Relaxed structures: I-42m Cu2HgGeS4(001) on P-4m2 Ga2AsP(100) [zincblende (110)]

3 cells of Cu2HgGeS4(001) on 4 of Ga2AsP(100), with [1-10] along [010]; the film is strained by +0.8% and −4.5% in the plane and +2.8% along its normal. The learned potential PET-MAD placed the film on the substrate, for up to three pairs of terminations. DFT then relaxed up to 6 Å on each side of the interface, with the rest of the substrate held and the rest of the film rigid, and the same atoms of each slab alone.

The interface (24 As, 30 Cu, 48 Ga, 15 Ge, 15 Hg, 24 P and 60 S atoms), relaxed in r2SCAN+rVV10:
216
Lattice="-7.8245 0 0 -3.9122 -11.1223 0 0 0 64" pbc="T T F"
As -7.824 -10.952 7.554
As -3.912 -10.952 7.554
As -7.824 -5.391 7.554
As -3.912 -5.391 7.554
Ga -9.781 -6.575 8.29
Ga -5.869 -6.575 8.29
Ga -5.869 -1.014 8.29
Ga -1.956 -1.014 8.29
Ga -7.818 -9.688 9.676
Ga -3.906 -9.688 9.676
Ga -7.818 -4.126 9.676
Ga -3.906 -4.126 9.676
P -9.775 -8.339 9.823
P -5.863 -8.339 9.823
P -5.863 -2.777 9.823
P -1.951 -2.777 9.823
As -7.821 -11.084 11.716
As -3.908 -11.084 11.716
As -7.821 -5.523 11.716
As -3.908 -5.523 11.716
Ga -9.776 -6.972 11.774
Ga -5.864 -6.972 11.774
Ga -5.864 -1.411 11.774
Ga -1.952 -1.411 11.774
Ga -7.824 -9.683 13.701
Ga -3.912 -9.683 13.701
P -9.781 -8.342 13.701
P -5.868 -8.342 13.701
Ga -7.824 -4.122 13.701
Ga -3.912 -4.122 13.701
P -5.868 -2.781 13.701
P -1.956 -2.781 13.701
Ga -9.781 -7 15.657
Ga -5.868 -7 15.657
As -7.824 -5.561 15.657
As -3.912 -5.561 15.657
Ga -5.868 -1.439 15.657
Ga -1.956 -1.439 15.657
As -3.912 0 15.657
As 0 0 15.657
Ga -7.824 -9.683 17.613
Ga -3.912 -9.683 17.613
P -9.781 -8.342 17.613
P -5.868 -8.342 17.613
Ga -7.824 -4.122 17.613
Ga -3.912 -4.122 17.613
P -5.868 -2.781 17.613
P -1.956 -2.781 17.613
Ga -9.781 -7 19.569
Ga -5.868 -7 19.569
As -7.824 -5.561 19.569
As -3.912 -5.561 19.569
Ga -5.868 -1.439 19.569
Ga -1.956 -1.439 19.569
As -3.912 0 19.569
As 0 0 19.569
Ga -7.824 -9.683 21.526
Ga -3.912 -9.683 21.526
P -9.781 -8.342 21.526
P -5.868 -8.342 21.526
Ga -7.824 -4.122 21.526
Ga -3.912 -4.122 21.526
P -5.868 -2.781 21.526
P -1.956 -2.781 21.526
Ga -9.781 -7 23.482
Ga -5.868 -7 23.482
As -7.824 -5.561 23.482
As -3.912 -5.561 23.482
Ga -5.868 -1.439 23.482
Ga -1.956 -1.439 23.482
As -3.912 0 23.482
As 0 0 23.482
Ga -7.819 -9.71 25.434
P -9.768 -8.369 25.398
P -5.878 -8.366 25.416
Ga -3.923 -4.093 25.414
P -5.887 -2.754 25.445
Ga -3.916 -9.701 25.466
Ga -7.827 -4.119 25.461
P -1.953 -2.762 25.453
Ga -9.724 -7.028 27.329
As -3.922 -5.693 27.27
Ga -5.937 -7.021 27.351
Ga -5.889 -1.434 27.437
As -3.908 -0.047 27.408
As -3.937 -11.098 27.495
As -7.819 -5.515 27.471
Ga -1.942 -1.485 27.481
Ga -3.902 -3.955 28.835
Ga -7.914 -9.377 28.984
Ga -3.907 -9.333 29.189
P -5.965 -8.174 29.423
P -9.776 -8.082 29.401
Ga -7.719 -3.927 29.382
P -1.976 -2.782 29.444
P -5.754 -2.639 29.436
Cu -7.009 -6.975 31.016
Cu -3.839 -2.757 30.96
Cu -3.886 -10.265 31.735
S -7.517 -4.929 31.742
S -4.068 -4.821 31.872
S -8.061 -1.236 31.928
S -3.651 -0.81 32.008
S -8.021 -8.657 32.162
S -3.661 -8.203 32.179
Hg -1.853 -4.771 33.096
Hg -5.844 -0.943 33.209
Ge -5.769 -4.711 33.311
Ge -1.961 -1.06 33.423
Hg -5.882 -8.481 33.455
Ge -9.71 -8.408 33.557
S -5.821 -6.363 34.85
S -5.863 -3.001 34.761
S -1.941 -2.823 34.79
S -5.816 -10.529 34.937
S -9.767 -10.151 34.937
S -9.706 -6.643 34.891
Cu -7.794 -10.301 36.029
Cu -7.748 -6.583 36.038
Cu -3.863 -6.587 36.011
Cu -7.804 -2.885 35.987
Cu -3.909 -2.877 35.98
Cu -3.879 -10.293 36.064
S -7.587 -8.444 37.327
S -4.081 -8.438 37.335
S -7.993 -4.731 37.335
S -3.675 -4.737 37.327
S -7.588 -1.029 37.327
S -4.081 -1.023 37.335
Hg -9.742 -8.444 38.684
Hg -5.83 -4.737 38.684
Hg -1.918 -1.03 38.684
Ge -5.836 -8.444 38.752
Ge -1.923 -4.736 38.752
Ge -5.836 -1.029 38.752
S -9.747 -10.461 40.221
S -5.839 -10.133 40.221
S -5.835 -6.754 40.221
S -9.752 -6.426 40.221
S -1.922 -3.046 40.221
S -5.839 -2.718 40.221
Cu -7.795 -10.291 41.391
Cu -3.881 -10.299 41.385
Cu -7.793 -6.591 41.385
Cu -3.883 -6.584 41.391
Cu -7.795 -2.877 41.391
Cu -3.881 -2.884 41.385
S -7.993 -8.438 42.699
S -3.675 -8.444 42.692
S -7.587 -4.737 42.692
S -4.081 -4.731 42.699
S -7.993 -1.023 42.699
S -3.675 -1.029 42.692
Hg -5.83 -8.444 44.049
Hg -1.918 -4.737 44.049
Hg -5.83 -1.03 44.049
Ge -9.748 -8.444 44.117
Ge -5.836 -4.736 44.117
Ge -1.923 -1.029 44.117
S -5.835 -10.461 45.586
S -9.752 -10.133 45.586
S -9.747 -6.754 45.586
S -5.839 -6.426 45.586
S -5.835 -3.046 45.586
S -1.927 -2.718 45.586
Cu -7.793 -10.299 46.749
Cu -3.881 -6.591 46.749
Cu -7.793 -2.884 46.749
Cu -3.883 -10.291 46.756
Cu -7.795 -6.584 46.756
Cu -3.883 -2.877 46.756
S -7.587 -8.444 48.057
S -4.081 -8.438 48.064
S -7.993 -4.731 48.064
S -3.675 -4.737 48.057
S -7.588 -1.029 48.057
S -4.081 -1.023 48.064
Hg -9.742 -8.444 49.414
Hg -5.83 -4.737 49.414
Hg -1.918 -1.03 49.414
Ge -5.836 -8.444 49.481
Ge -1.923 -4.736 49.481
Ge -5.836 -1.029 49.481
S -9.747 -10.461 50.951
S -5.839 -10.133 50.95
S -5.835 -6.754 50.951
S -9.752 -6.426 50.95
S -1.922 -3.046 50.951
S -5.839 -2.718 50.95
Cu -7.795 -10.296 52.123
Cu -3.882 -10.303 52.105
Cu -7.794 -6.595 52.105
Cu -3.883 -6.588 52.123
Cu -7.795 -2.881 52.123
Cu -3.882 -2.888 52.105
S -3.675 -8.452 53.4
S -7.993 -8.437 53.408
S -7.587 -4.744 53.4
S -4.081 -4.729 53.408
S -7.993 -1.022 53.408
S -3.675 -1.037 53.4
Ge -9.749 -8.45 54.836
Hg -5.83 -8.448 54.794
Ge -5.837 -4.742 54.836
Hg -1.918 -4.74 54.794
Hg -5.83 -1.033 54.794
Ge -1.925 -1.035 54.836
S -5.993 -10.486 56.313
S -9.599 -10.12 56.317
S -9.905 -6.778 56.313
S -5.686 -6.412 56.317
S -5.993 -3.071 56.313
S -1.774 -2.705 56.317
Cu -3.885 -10.296 56.463
Cu -7.797 -6.588 56.463
Cu -3.885 -2.881 56.463

The strained slab of I-42m Cu2HgGeS4(001) alone (30 Cu, 15 Ge, 15 Hg and 60 S atoms), relaxed in r2SCAN+rVV10:
120
Lattice="-7.8245 0 0 -3.9122 -11.1223 0 0 0 38.4" pbc="T T F"
Cu -3.884 -10.292 6.862
Cu -7.797 -6.584 6.862
Cu -3.885 -2.877 6.862
S -8.075 -8.662 7.011
S -3.591 -8.217 7.012
S -4.163 -4.955 7.012
S -7.503 -4.509 7.011
S -8.075 -1.248 7.011
S -3.592 -0.802 7.012
Hg -5.833 -8.448 8.269
Hg -1.92 -4.74 8.269
Hg -5.834 -1.033 8.269
Ge -9.745 -8.445 8.517
Ge -5.833 -4.738 8.517
Ge -1.921 -1.03 8.517
S -5.823 -10.424 9.932
S -9.756 -10.176 9.93
S -9.735 -6.716 9.932
S -5.843 -6.468 9.93
S -5.823 -3.009 9.932
S -1.931 -2.761 9.93
Cu -7.79 -10.303 11.08
Cu -3.877 -10.298 11.099
Cu -7.789 -6.59 11.099
Cu -3.877 -6.596 11.08
Cu -7.79 -2.888 11.08
Cu -3.877 -2.883 11.098
S -7.587 -8.45 12.398
S -4.08 -8.444 12.405
S -7.992 -4.736 12.405
S -3.675 -4.742 12.398
S -7.587 -1.035 12.398
S -4.08 -1.029 12.405
Hg -9.742 -8.45 13.755
Ge -5.835 -8.449 13.822
Hg -5.83 -4.743 13.755
Ge -1.923 -4.742 13.822
Ge -5.835 -1.034 13.822
Hg -1.917 -1.035 13.755
S -9.746 -10.467 15.291
S -5.839 -10.139 15.291
S -5.834 -6.76 15.291
S -9.751 -6.431 15.291
S -1.922 -3.052 15.291
S -5.839 -2.724 15.291
Cu -7.795 -10.297 16.461
Cu -3.881 -10.304 16.455
Cu -7.793 -6.597 16.455
Cu -3.882 -6.59 16.461
Cu -7.795 -2.882 16.461
Cu -3.881 -2.89 16.455
S -7.992 -8.444 17.77
S -3.675 -8.45 17.762
S -7.587 -4.742 17.762
S -4.08 -4.736 17.77
S -7.992 -1.029 17.77
S -3.675 -1.035 17.762
Hg -5.83 -8.45 19.119
Hg -1.917 -4.743 19.119
Hg -5.83 -1.035 19.119
Ge -9.748 -8.449 19.187
Ge -5.835 -4.742 19.187
Ge -1.923 -1.034 19.187
S -5.834 -10.467 20.656
S -9.751 -10.139 20.656
S -9.746 -6.76 20.656
S -5.839 -6.431 20.656
S -5.834 -3.052 20.656
S -1.927 -2.724 20.656
Cu -7.793 -10.304 21.82
Cu -3.882 -10.297 21.826
Cu -7.795 -6.59 21.826
Cu -3.881 -6.597 21.82
Cu -7.793 -2.89 21.82
Cu -3.882 -2.882 21.826
S -7.587 -8.45 23.127
S -4.08 -8.444 23.134
S -7.992 -4.736 23.134
S -3.675 -4.742 23.127
S -7.587 -1.035 23.127
S -4.08 -1.029 23.134
Hg -9.742 -8.45 24.484
Hg -5.83 -4.743 24.484
Hg -1.917 -1.035 24.484
Ge -5.835 -8.449 24.551
Ge -1.923 -4.742 24.551
Ge -5.835 -1.034 24.551
S -9.746 -10.467 26.021
S -5.839 -10.139 26.021
S -5.834 -6.76 26.021
S -9.751 -6.431 26.021
S -1.922 -3.052 26.021
S -5.839 -2.724 26.021
Cu -7.794 -10.301 27.193
Cu -3.881 -10.308 27.175
Cu -7.794 -6.601 27.175
Cu -3.882 -6.594 27.193
Cu -7.794 -2.887 27.193
Cu -3.881 -2.894 27.175
S -3.674 -8.457 28.471
S -7.993 -8.443 28.479
S -7.586 -4.75 28.471
S -4.081 -4.735 28.479
S -7.993 -1.028 28.479
S -3.674 -1.043 28.471
Ge -9.748 -8.455 29.907
Hg -5.83 -8.454 29.864
Ge -5.836 -4.748 29.907
Hg -1.917 -4.746 29.864
Hg -5.83 -1.039 29.864
Ge -1.924 -1.04 29.907
S -5.993 -10.491 31.384
S -9.598 -10.125 31.387
S -9.905 -6.784 31.384
S -5.686 -6.418 31.387
S -5.993 -3.076 31.384
S -1.774 -2.71 31.387
Cu -3.884 -10.301 31.533
Cu -7.796 -6.594 31.533
Cu -3.884 -2.886 31.533

The interface (24 As, 30 Cu, 48 Ga, 15 Ge, 15 Hg, 24 P and 60 S atoms), relaxed in r2SCAN+rVV10:
216
Lattice="-7.8245 0 0 -3.9122 -11.1223 0 0 0 64" pbc="T T F"
P -9.78 -8.175 7.474
P -5.868 -8.175 7.474
P -5.868 -2.614 7.474
P -1.956 -2.614 7.474
Ga -7.826 -9.314 8.015
Ga -3.914 -9.314 8.015
Ga -7.826 -3.753 8.015
Ga -3.914 -3.753 8.015
Ga -9.775 -7.006 9.542
Ga -5.863 -7.006 9.542
Ga -5.863 -1.445 9.542
Ga -1.951 -1.445 9.542
As -7.82 -5.57 9.586
As -3.907 -5.57 9.586
As -7.82 -0.009 9.586
As -3.908 -0.009 9.586
P -9.779 -8.326 11.543
P -5.867 -8.326 11.543
P -5.867 -2.765 11.543
P -1.955 -2.765 11.543
Ga -7.823 -9.679 11.556
Ga -3.91 -9.679 11.556
Ga -7.823 -4.118 11.556
Ga -3.91 -4.118 11.556
Ga -9.781 -7 13.504
Ga -5.868 -7 13.504
As -7.824 -5.561 13.504
As -3.912 -5.561 13.504
Ga -5.868 -1.439 13.504
Ga -1.956 -1.439 13.504
As -3.912 0 13.504
As 0 0 13.504
Ga -7.824 -9.683 15.46
Ga -3.912 -9.683 15.46
P -9.781 -8.342 15.46
P -5.868 -8.342 15.46
Ga -7.824 -4.122 15.46
Ga -3.912 -4.122 15.46
P -5.868 -2.781 15.46
P -1.956 -2.781 15.46
Ga -9.781 -7 17.416
Ga -5.868 -7 17.416
As -7.824 -5.561 17.416
As -3.912 -5.561 17.416
Ga -5.868 -1.439 17.416
Ga -1.956 -1.439 17.416
As -3.912 0 17.416
As 0 0 17.416
Ga -7.824 -9.683 19.372
Ga -3.912 -9.683 19.372
P -9.781 -8.342 19.372
P -5.868 -8.342 19.372
Ga -7.824 -4.122 19.372
Ga -3.912 -4.122 19.372
P -5.868 -2.781 19.372
P -1.956 -2.781 19.372
Ga -9.781 -7 21.328
Ga -5.868 -7 21.328
As -7.824 -5.561 21.328
As -3.912 -5.561 21.328
Ga -5.868 -1.439 21.328
Ga -1.956 -1.439 21.328
As -3.912 0 21.328
As 0 0 21.328
Ga -7.824 -9.683 23.284
Ga -3.912 -9.683 23.284
P -9.781 -8.342 23.284
P -5.868 -8.342 23.284
Ga -7.824 -4.122 23.284
Ga -3.912 -4.122 23.284
P -5.868 -2.781 23.284
P -1.956 -2.781 23.284
Ga -9.779 -7.006 25.245
Ga -5.863 -7.001 25.215
As -7.819 -5.561 25.241
Ga -5.86 -1.414 25.225
Ga -1.96 -1.407 25.207
As -7.829 -11.079 25.283
As -3.904 -11.088 25.281
As -3.909 -5.56 25.262
P -1.955 -2.836 27.108
P -5.868 -8.368 27.175
Ga -7.799 -4.145 27.229
P -5.848 -2.785 27.171
Ga -7.83 -9.693 27.329
Ga -3.906 -9.706 27.328
P -9.786 -8.318 27.253
Ga -3.92 -4.147 27.263
Ga -5.91 -6.614 28.689
Ga -1.941 -1.139 28.657
Ga -9.743 -6.594 28.877
Ga -5.795 -1.178 28.886
As -3.889 -11.058 29.388
As -7.765 -10.976 29.422
As -3.969 -5.391 29.396
As -7.781 -5.29 29.373
Cu -1.839 -0.379 31.06
Cu -5.253 -4.408 31.216
Cu -9.706 -7.857 31.82
S -5.477 -2.315 31.828
S -2.069 -2.419 31.88
S -9.975 -9.941 32.033
S -5.575 -9.549 32.106
S -6.012 -6.269 32.141
S -9.447 -5.792 32.164
Hg -7.666 -2.324 33.117
Hg -7.775 -9.67 33.331
Hg -3.853 -6.064 33.442
Ge -3.769 -2.294 33.37
Ge -3.87 -9.777 33.518
Ge -7.691 -5.987 33.577
S -7.668 -4.218 34.904
S -3.778 -3.973 34.878
S -3.825 -0.609 34.85
S -7.747 -0.413 34.874
S -3.805 -8.084 34.976
S -7.744 -7.712 34.984
Cu -5.779 -0.472 36.047
Cu -9.69 -7.88 36.113
Cu -5.774 -7.884 36.086
Cu -5.713 -4.166 36.076
Cu -1.819 -4.169 36.055
Cu -1.881 -0.466 36.056
S -9.471 -9.737 37.379
S -5.964 -9.731 37.387
S -9.876 -6.023 37.387
S -5.559 -6.029 37.379
S -5.964 -2.316 37.387
S -1.647 -2.322 37.379
Hg -3.801 -9.737 38.736
Hg -7.714 -6.029 38.736
Hg -3.801 -2.322 38.736
Ge -7.719 -9.736 38.804
Ge -3.807 -6.029 38.804
Ge -7.719 -2.321 38.804
S -7.718 -8.046 40.273
S -3.81 -7.718 40.273
S -3.806 -4.339 40.273
S -7.723 -4.011 40.273
S -7.718 -0.632 40.273
S -3.81 -0.303 40.273
Cu -9.677 -7.884 41.437
Cu -5.766 -7.876 41.443
Cu -5.765 -4.176 41.437
Cu -1.854 -4.169 41.443
Cu -5.766 -0.462 41.443
Cu -1.852 -0.469 41.437
S -5.559 -9.737 42.744
S -9.471 -6.029 42.744
S -5.559 -2.322 42.744
S -9.877 -9.731 42.751
S -5.964 -6.023 42.751
S -2.052 -2.316 42.751
Hg -7.714 -9.737 44.101
Hg -3.801 -6.029 44.101
Hg -7.714 -2.322 44.101
Ge -3.807 -9.736 44.169
Ge -7.719 -6.029 44.169
Ge -3.807 -2.321 44.169
S -3.806 -8.046 45.638
S -7.723 -7.718 45.638
S -7.718 -4.339 45.638
S -3.811 -4.011 45.638
S -3.806 -0.632 45.638
S -7.723 -0.303 45.638
Cu -9.679 -7.876 46.807
Cu -5.765 -7.884 46.801
Cu -5.766 -4.169 46.807
Cu -1.852 -4.176 46.801
Cu -5.765 -0.469 46.801
Cu -1.854 -0.462 46.807
S -9.471 -9.737 48.109
S -5.964 -9.731 48.116
S -9.876 -6.023 48.116
S -5.559 -6.029 48.109
S -5.964 -2.316 48.116
S -1.647 -2.322 48.109
Ge -7.719 -9.736 49.533
Hg -3.801 -9.737 49.466
Hg -7.714 -6.029 49.466
Ge -3.807 -6.029 49.533
Ge -7.719 -2.321 49.533
Hg -3.801 -2.322 49.466
S -7.718 -8.046 51.002
S -3.81 -7.718 51.002
S -3.806 -4.339 51.002
S -7.723 -4.011 51.002
S -7.718 -0.632 51.002
S -3.81 -0.303 51.002
Cu -9.678 -7.888 52.157
Cu -5.766 -7.881 52.174
Cu -5.765 -4.18 52.157
Cu -1.854 -4.173 52.174
Cu -5.766 -0.466 52.174
Cu -1.853 -0.473 52.157
S -9.877 -9.729 53.46
S -5.558 -9.744 53.452
S -9.47 -6.037 53.452
S -5.965 -6.022 53.46
S -5.558 -2.329 53.452
S -2.052 -2.314 53.46
Hg -7.714 -9.74 54.846
Hg -3.801 -6.033 54.846
Hg -7.714 -2.326 54.846
Ge -3.808 -9.742 54.888
Ge -7.72 -6.035 54.888
Ge -3.808 -2.327 54.888
S -3.965 -8.07 56.365
S -7.57 -7.705 56.369
S -7.877 -4.363 56.365
S -3.658 -3.997 56.369
S -3.965 -0.656 56.365
S -7.57 -0.29 56.369
Cu -9.68 -7.881 56.515
Cu -5.768 -4.173 56.515
Cu -1.856 -0.466 56.515
